Relaxed structures from a DFT study of VO2 (P42/mnm)

They can include metastable forms and reference structures, such as a clean host or a free molecule. Learned potentials proposed many of the starting structures, and made any amorphous part.

A crystal (VO2, net moment 2 μB), relaxed in rev-vdW-DF2:
{"group": "P4_2/mnm", "cell": {"a": 4.557, "c": 2.829}, "sites": [["O", "4f", 0.2007, 0.7993, 0.5], ["V", "2a", 0, 0, 0]]}

A crystal (VO2, net moment 4 μB), relaxed in rev-vdW-DF2:
{"group": "P2_1/c", "cell": {"a": 5.36, "b": 4.555, "c": 5.365, "beta": 116.2}, "sites": [["O", "4e", 0.0998, 0.698, 0.4021], ["O", "4e", 0.3983, 0.2031, 0.6033], ["V", "4e", 0.2526, 0.5047, 0.7631]]}

A crystal (VO2, net moment 8 μB), relaxed in rev-vdW-DF2:
{"group": "Pbca", "cell": {"a": 5.078, "b": 8.967, "c": 5.345}, "sites": [["O", "8c", 0.0384, 0.7298, 0.3936], ["O", "8c", 0.1865, 0.5066, 0.1492], ["V", "8c", 0.1456, 0.1279, 0.3967]]}
